Relaxed structures: P21/c La2Si2O7(011) on Pnma CaTiO3(100)

1 cell of La2Si2O7(011) on 2 of CaTiO3(100), with [100] along [001]; the film is strained by −1.1% and −3.5% in the plane and +2.1% along its normal. The learned potential PET-MAD placed the film on the substrate, for up to three pairs of terminations. DFT then relaxed up to 6 Å on each side of the interface, with the rest of the substrate held and the rest of the film rigid, and the same atoms of each slab alone.

The interface (28 Ca, 24 La, 168 O, 24 Si and 28 Ti atoms), relaxed in r2SCAN+rVV10:
272
Lattice="5.3625 0 0 0 15.2399 0 0 0 56" pbc="T T F"
O 3.659 0.098 7.236
O 3.658 3.716 7.231
O 3.659 7.718 7.236
O 3.658 11.336 7.231
O 0.365 1.906 7.888
O 0.365 9.526 7.888
Ca 2.693 5.717 7.991
Ca 2.693 13.337 7.991
O 5.293 5.716 8.113
O 5.293 13.336 8.113
Ti 5.133 0.077 8.184
Ti 5.133 3.736 8.182
Ti 5.133 7.697 8.184
Ti 5.133 11.356 8.182
Ca 2.589 1.908 8.308
Ca 2.589 9.528 8.308
O 1.648 4.032 9.254
O 1.648 7.401 9.254
O 1.648 11.651 9.254
O 1.648 15.021 9.254
O 4.328 0.264 9.806
O 4.329 3.547 9.806
O 4.328 7.884 9.806
O 4.329 11.167 9.806
Ca 0.031 5.715 10.639
Ca 0.031 13.335 10.639
O 2.291 1.906 10.782
Ti 2.605 3.816 10.844
Ti 2.604 7.617 10.843
O 2.291 9.526 10.782
Ti 2.605 11.436 10.844
Ti 2.604 15.237 10.843
O 3.076 5.715 10.94
O 3.076 13.335 10.94
Ca 5.276 1.905 11.167
Ca 5.276 9.525 11.167
O 1.119 4.124 12.01
O 1.119 7.306 12.01
O 1.119 11.743 12.01
O 1.119 14.926 12.01
O 3.803 0.304 12.454
O 3.803 3.506 12.454
O 3.803 7.924 12.454
O 3.803 11.126 12.454
Ca 2.637 5.715 13.372
Ca 2.637 13.335 13.372
O 0.408 1.905 13.498
O 0.408 9.525 13.498
Ti 0 0 13.597
Ti 0 3.81 13.597
Ti 0 7.62 13.597
Ti 0 11.43 13.597
O 4.954 5.715 13.696
O 4.954 13.335 13.696
Ca 2.725 1.905 13.822
Ca 2.725 9.525 13.822
O 1.559 4.114 14.74
O 1.559 7.316 14.74
O 1.559 11.734 14.74
O 1.559 14.936 14.74
O 4.24 0.304 15.176
O 4.24 3.506 15.176
O 4.24 7.924 15.176
O 4.24 11.126 15.176
Ca 0.044 5.715 16.094
Ca 0.044 13.335 16.094
O 2.273 1.905 16.22
O 2.273 9.525 16.22
Ti 2.681 0 16.319
Ti 2.681 3.81 16.319
Ti 2.681 7.62 16.319
Ti 2.681 11.43 16.319
O 3.089 5.715 16.418
O 3.089 13.335 16.418
Ca 5.319 1.905 16.544
Ca 5.319 9.525 16.544
O 1.122 4.114 17.462
O 1.122 7.316 17.462
O 1.122 11.734 17.462
O 1.122 14.936 17.462
O 3.803 0.304 17.899
O 3.803 3.506 17.899
O 3.803 7.924 17.899
O 3.803 11.126 17.899
Ca 2.637 5.715 18.816
Ca 2.637 13.335 18.816
O 0.408 1.905 18.942
O 0.408 9.525 18.942
Ti 0 0 19.041
Ti 0 3.81 19.041
Ti 0 7.62 19.041
Ti 0 11.43 19.041
O 4.954 5.715 19.14
O 4.954 13.335 19.14
Ca 2.725 1.905 19.266
Ca 2.725 9.525 19.266
O 1.552 4.1 20.175
O 1.54 7.312 20.153
O 1.533 11.737 20.174
O 1.53 14.951 20.181
O 4.198 0.281 20.631
O 4.232 7.931 20.624
O 4.225 11.127 20.642
O 4.244 3.51 20.66
Ca 0.045 5.738 21.436
Ca 0.035 13.344 21.5
O 2.258 9.52 21.612
O 2.284 1.928 21.717
Ti 2.742 3.809 21.781
O 3.058 5.727 21.84
Ti 2.73 7.644 21.769
Ti 2.737 11.402 21.8
Ti 2.668 15.219 21.826
Ca 5.329 9.526 21.939
O 3.017 13.32 21.905
Ca 5.331 1.828 21.959
O 1.034 4.182 22.826
O 0.995 7.378 22.778
O 1.008 11.619 22.819
O 0.993 14.999 22.837
O 3.697 0.229 23.406
O 3.691 7.888 23.355
O 3.694 11.147 23.398
O 3.65 3.616 23.467
O 0.233 1.974 24.326
Ti 0.124 3.902 24.346
Ca 2.672 5.748 24.3
Ti 0.144 7.527 24.376
Ti 0.179 11.467 24.416
Ca 2.715 13.278 24.431
Ti 0.016 15.202 24.515
O 4.988 13.269 24.627
Ca 2.579 1.884 24.686
O 4.886 5.772 24.66
O 5.271 9.498 24.728
Ca 2.973 9.473 24.914
O 1.623 7.586 25.345
O 1.612 15.046 25.392
O 1.468 4.106 25.526
O 1.617 11.382 25.456
O 4.454 0.334 26.248
O 2.669 2.08 27.001
La 0.79 9.314 27.248
O 3.589 9.009 27.313
Si 3.974 1.304 27.49
La 1.232 15.145 27.674
O 5.218 2.143 28
La 1.409 3.868 28.038
O 0.707 7.271 28.026
O 2.574 13.307 27.977
O 4.853 10.807 28.624
O 3.474 0.334 28.731
Si 3.585 9.822 28.749
O 5.224 13.668 28.716
O 2.112 10.443 28.796
Si 3.669 13.903 28.992
O 2.438 5.609 29.209
Si 1.02 6.421 29.323
O 5.306 5.179 29.443
La 1.069 12.043 30.041
O 1.854 2.997 30.296
O 3.747 9.132 30.274
O 3.218 13.527 30.478
O 1.019 7.349 30.655
La 3.727 4.476 31.037
O 0.965 0.831 31.497
Si 3.784 10.03 31.649
Si 1.251 2.436 31.697
O 4.973 11.129 31.658
O 2.423 10.898 31.921
O 0.715 13.474 31.979
Si 1.075 6.764 32.145
O 5.245 3.103 32.282
O 2.297 5.717 32.473
O 5.084 5.968 32.55
Si 0.942 14.914 32.629
La 3.716 13.064 32.69
O 2.33 2.764 32.876
O 4.118 9.25 33.033
O 1.367 7.929 33.181
O 2.287 14.901 33.521
O 5.08 15.022 33.717
La 0.992 10.17 33.862
La 3.641 7.305 34.071
La 1.035 4.472 34.305
La 3.685 1.606 34.516
O 4.962 11.99 34.66
O 2.389 12.112 34.854
O 3.315 3.848 35.191
O 0.555 2.53 35.345
O 2.348 9.013 35.501
La 0.963 13.948 35.691
O 4.956 5.809 35.827
O 4.932 8.752 35.785
Si 3.743 12.072 35.76
O 2.359 6.056 35.903
Si 3.589 5.029 36.242
O 2.252 0.81 36.371
Si 3.582 9.296 36.508
O 4.001 13.435 36.555
Si 0.906 1.675 36.659
O 5.011 0.668 36.758
O 3.747 10.874 36.839
La 0.987 7.45 37.344
O 3.584 4.548 37.789
O 3.24 8.513 37.867
O 1.402 13.827 37.949
O 1.069 2.546 38.023
La 3.663 14.886 38.467
O 0.902 11.463 38.977
O 4.995 6.434 39.056
Si 3.742 5.422 39.153
O 0.643 8.902 39.253
Si 1.065 13.04 39.307
O 2.394 6.285 39.437
Si 1.061 2.065 39.57
O 2.289 1.035 39.909
O 5.055 1.288 39.986
O 5.076 13.582 40.03
La 3.688 8.384 40.127
Si 0.905 10.261 40.052
O 2.301 13.324 40.312
O 4.09 4.569 40.469
O 1.339 3.249 40.617
O 2.259 10.221 40.957
O 5.051 10.342 41.153
La 0.964 5.489 41.298
La 3.613 2.625 41.507
La 1.007 15.032 41.742
La 3.657 12.166 41.952
O 4.933 7.31 42.097
O 2.361 7.432 42.29
O 3.287 14.407 42.627
O 0.527 13.089 42.782
O 2.319 4.333 42.937
La 0.935 9.268 43.128
O 4.904 4.071 43.221
Si 3.715 7.392 43.196
O 4.927 1.129 43.263
O 2.33 1.376 43.339
Si 3.56 0.345 43.674
Si 3.56 4.633 43.933
O 3.891 8.817 43.888
O 2.183 11.397 43.866
O 4.964 11.207 44.112
Si 0.826 12.266 44.137
O 3.738 6.213 44.273
La 0.971 2.659 44.861
O 3.493 15.028 45.178
O 3.232 3.906 45.328
O 1.259 9.136 45.485
O 0.864 13.097 45.538
La 3.521 10.273 45.77
O 4.876 1.668 46.448
O 0.954 6.678 46.362
Si 3.607 0.669 46.549
O 2.371 1.696 46.745
O 0.616 4.096 46.787
Si 0.813 8.264 46.752
O 4.606 8.518 47.146
Si 0.834 12.472 47.077
O 2.158 11.537 47.187
O 4.779 11.723 47.271
La 3.711 3.527 47.463
Si 0.914 5.502 47.491
O 3.732 14.894 47.787
O 1.742 8.505 48.066
O 2.351 5.483 48.256
O 1.063 13.452 48.343
O 5.066 5.746 48.549
La 3.35 13.015 48.625
La 3.527 7.392 48.784

The strained slab of P21/c La2Si2O7(011) alone (24 La, 84 O and 24 Si atoms), relaxed in r2SCAN+rVV10:
132
Lattice="5.3625 0 0 0 15.2399 0 0 0 35.84" pbc="T T F"
La 1.387 15.042 7.143
O 5.075 1.377 7.18
O 2.453 1.928 7.159
La 0.839 9.322 7.161
O 3.875 8.885 7.396
O 2.864 13.366 7.614
O 1.062 7.362 7.895
Si 3.762 1.645 8.085
La 0.953 3.564 8.277
O 4.956 10.852 8.541
O 2.22 10.504 8.586
O 0.02 13.899 8.567
Si 3.688 9.841 8.687
Si 3.781 13.913 8.837
O 3.275 0.273 8.871
O 2.325 5.345 9.027
O 4.119 2.848 9.07
Si 1.098 6.396 9.178
O 5.168 5.416 9.264
La 1.091 12.066 9.968
O 3.782 9.195 10.213
O 3.39 13.238 10.239
O 1.48 3.127 10.394
O 1.178 7.288 10.546
La 3.696 4.409 10.903
O 0.909 0.839 11.462
Si 3.817 10.056 11.598
O 5.038 11.122 11.62
Si 1.105 2.427 11.792
O 2.462 10.936 11.849
O 0.766 13.472 11.877
Si 1.095 6.737 12.059
O 2.305 5.687 12.414
O 5.127 3.025 12.481
O 5.088 5.956 12.471
La 3.72 13.052 12.611
Si 0.943 14.905 12.562
O 2.333 2.752 12.797
O 4.122 9.238 12.954
O 1.371 7.917 13.102
O 2.291 14.889 13.441
O 5.083 15.01 13.637
La 0.996 10.158 13.782
La 3.645 7.293 13.991
La 1.039 4.46 14.226
La 3.689 1.594 14.437
O 4.965 11.978 14.581
O 2.393 12.1 14.774
O 3.319 3.836 15.112
O 0.559 2.518 15.266
O 2.351 9.001 15.422
La 0.967 13.936 15.612
O 4.959 5.797 15.748
O 4.936 8.74 15.705
Si 3.747 12.06 15.681
O 2.363 6.044 15.823
Si 3.593 5.018 16.163
O 2.256 0.798 16.292
Si 3.585 9.284 16.429
O 4.005 13.423 16.476
Si 0.909 1.663 16.58
O 5.015 0.656 16.678
O 3.75 10.862 16.759
La 0.99 7.438 17.265
O 3.588 4.536 17.71
O 3.243 8.501 17.788
O 1.073 2.534 17.944
O 1.405 13.815 17.87
La 3.667 14.874 18.388
O 0.906 11.451 18.897
O 4.999 6.422 18.977
Si 3.745 5.41 19.074
O 0.647 8.89 19.174
Si 1.069 13.028 19.228
O 2.397 6.273 19.358
Si 1.064 2.053 19.491
O 2.293 1.024 19.83
O 5.059 1.276 19.907
La 3.691 8.372 20.047
Si 0.909 10.249 19.973
O 5.08 13.57 19.951
O 2.305 13.312 20.233
O 4.093 4.557 20.39
O 1.342 3.237 20.538
O 2.262 10.209 20.878
O 5.055 10.33 21.074
La 0.968 5.477 21.219
La 3.616 2.613 21.428
La 1.01 15.02 21.663
La 3.661 12.154 21.873
O 4.937 7.298 22.018
O 2.365 7.42 22.211
O 3.29 14.395 22.548
O 0.53 13.077 22.703
O 2.323 4.321 22.858
La 0.938 9.256 23.049
O 4.907 4.059 23.142
Si 3.719 7.38 23.117
O 4.931 1.117 23.184
O 2.334 1.364 23.26
Si 3.564 0.333 23.594
O 3.895 8.805 23.809
O 2.187 11.385 23.787
Si 3.564 4.62 23.854
O 4.968 11.195 24.033
Si 0.83 12.254 24.058
O 3.742 6.201 24.194
La 0.974 2.647 24.782
O 3.496 15.016 25.099
O 3.236 3.894 25.249
O 1.263 9.124 25.405
O 0.867 13.085 25.459
La 3.524 10.261 25.69
O 0.957 6.666 26.283
O 4.88 1.656 26.368
Si 3.611 0.657 26.47
O 2.375 1.684 26.666
O 0.62 4.083 26.708
Si 0.817 8.251 26.673
Si 0.838 12.46 26.997
O 4.61 8.506 27.067
O 2.162 11.525 27.108
O 4.783 11.71 27.192
La 3.714 3.515 27.384
Si 0.918 5.49 27.412
O 3.736 14.882 27.707
O 1.746 8.493 27.987
O 2.355 5.471 28.177
O 1.067 13.44 28.264
O 5.07 5.734 28.47
La 3.354 13.003 28.545
La 3.531 7.38 28.705
